Relaxed structures: Fm-3m Pt(111) on Pm-3m LiTl(111)

3 cells of Pt(111) on 1 of LiTl(111), with [11-2] along [10-1]; the film is strained by +0.6% and +0.6% in the plane and −0.7% along its normal. The learned potential PET-MAD placed the film on the substrate, for up to three pairs of terminations. DFT then relaxed up to 6 Å on each side of the interface, with the rest of the substrate held and the rest of the film rigid, and the same atoms of each slab alone.

The interface (6 Li, 18 Pt and 6 Tl atoms), relaxed in r2SCAN+rVV10:
30
Lattice="4.8504 0 0 -2.4252 4.2006 0 0 0 38.4" pbc="T T F"
Tl -0.006 2.798 7.488
Li 2.422 1.396 8.467
Tl 2.42 4.197 9.24
Li -0.005 2.799 10.459
Tl 2.421 1.399 11.293
Li -0.002 0.003 12.335
Tl -0.059 2.845 13.49
Li 2.378 1.454 14.373
Tl 4.789 0.061 15.13
Tl 2.365 1.27 17.289
Li -0.061 2.658 17.507
Li 2.366 4.058 17.78
Pt 0.724 4.057 19.649
Pt 0.748 1.281 19.654
Pt 3.192 2.647 19.654
Pt 2.358 4.053 21.941
Pt 2.36 1.254 21.963
Pt -0.064 2.652 21.96
Pt 3.978 1.248 24.198
Pt 1.553 2.655 24.2
Pt -0.876 4.052 24.198
Pt 0.752 1.264 26.416
Pt 3.177 2.664 26.416
Pt 0.752 4.064 26.416
Pt 2.37 1.264 28.647
Pt -0.056 2.664 28.647
Pt 2.37 4.065 28.647
Pt 3.985 1.267 30.918
Pt 1.56 2.667 30.918
Pt -0.865 4.068 30.918

The slab of Pm-3m LiTl(111) alone (6 Li and 6 Tl atoms), relaxed in r2SCAN+rVV10:
12
Lattice="4.8504 0 0 -2.4252 4.2006 0 0 0 24" pbc="T T F"
Tl -0.006 2.798 6.664
Li 2.422 1.396 7.644
Tl 2.42 4.197 8.417
Li -0.005 2.799 9.636
Tl 2.421 1.399 10.47
Li -0.002 0.003 11.511
Tl 0.013 2.793 12.547
Li 2.44 1.394 13.457
Tl 0 0.008 14.496
Li 0.013 2.807 15.543
Tl 2.456 1.398 16.431
Li 0.025 0 17.348

The strained slab of Fm-3m Pt(111) alone (18 Pt atoms), relaxed in r2SCAN+rVV10:
18
Lattice="4.8504 0 0 -2.4252 4.2006 0 0 0 25.6" pbc="T T F"
Pt 0.736 1.231 7.217
Pt 3.161 2.631 7.218
Pt 0.736 4.031 7.218
Pt 2.349 1.225 9.482
Pt -0.076 2.625 9.482
Pt 2.349 4.025 9.482
Pt 3.976 1.241 11.704
Pt 1.551 2.642 11.704
Pt -0.875 4.042 11.704
Pt 0.747 1.248 13.916
Pt 3.172 2.649 13.916
Pt 0.747 4.049 13.916
Pt 2.364 1.249 16.147
Pt -0.061 2.649 16.147
Pt 2.364 4.049 16.147
Pt 3.98 1.252 18.418
Pt 1.555 2.652 18.418
Pt -0.87 4.052 18.418

The interface (6 Li, 18 Pt and 6 Tl atoms), relaxed in r2SCAN+rVV10:
30
Lattice="4.8504 0 0 -2.4252 4.2006 0 0 0 38.4" pbc="T T F"
Li 2.413 4.195 7.248
Tl -0.008 2.795 8.146
Li 2.419 1.395 9.053
Tl 2.416 4.196 10.061
Li -0.008 2.797 11.099
Tl 2.419 1.396 12.032
Li 2.424 4.193 12.996
Tl 0.001 2.788 14.069
Li 2.417 1.393 14.896
Tl 4.799 0.015 16.001
Tl 2.367 1.419 17.634
Li -0.062 2.824 17.78
Pt 3.189 0.003 19.885
Pt 0.723 1.413 19.882
Pt 3.173 2.84 19.881
Pt 4.781 0.004 22.18
Pt 2.356 1.405 22.18
Pt -0.072 2.804 22.174
Pt 1.551 0.008 24.419
Pt 3.976 1.409 24.417
Pt 1.549 2.809 24.416
Pt 3.177 0.024 26.632
Pt 0.751 1.424 26.632
Pt 3.177 2.825 26.632
Pt 4.794 0.024 28.863
Pt 2.369 1.425 28.863
Pt -0.056 2.825 28.863
Pt 1.56 0.027 31.134
Pt 3.985 1.427 31.134
Pt 1.56 2.828 31.134

The slab of Pm-3m LiTl(111) alone (6 Li and 6 Tl atoms), relaxed in r2SCAN+rVV10:
12
Lattice="4.8504 0 0 -2.4252 4.2006 0 0 0 24" pbc="T T F"
Li 2.413 4.195 6.668
Tl -0.008 2.795 7.566
Li 2.419 1.395 8.473
Tl 2.416 4.196 9.481
Li -0.008 2.797 10.519
Tl 2.419 1.396 11.452
Li -2.417 4.192 12.482
Tl 0.01 2.791 13.526
Li 2.456 1.382 14.344
Tl -2.379 4.174 15.574
Li 0.017 2.792 16.386
Tl 2.467 1.379 17.34
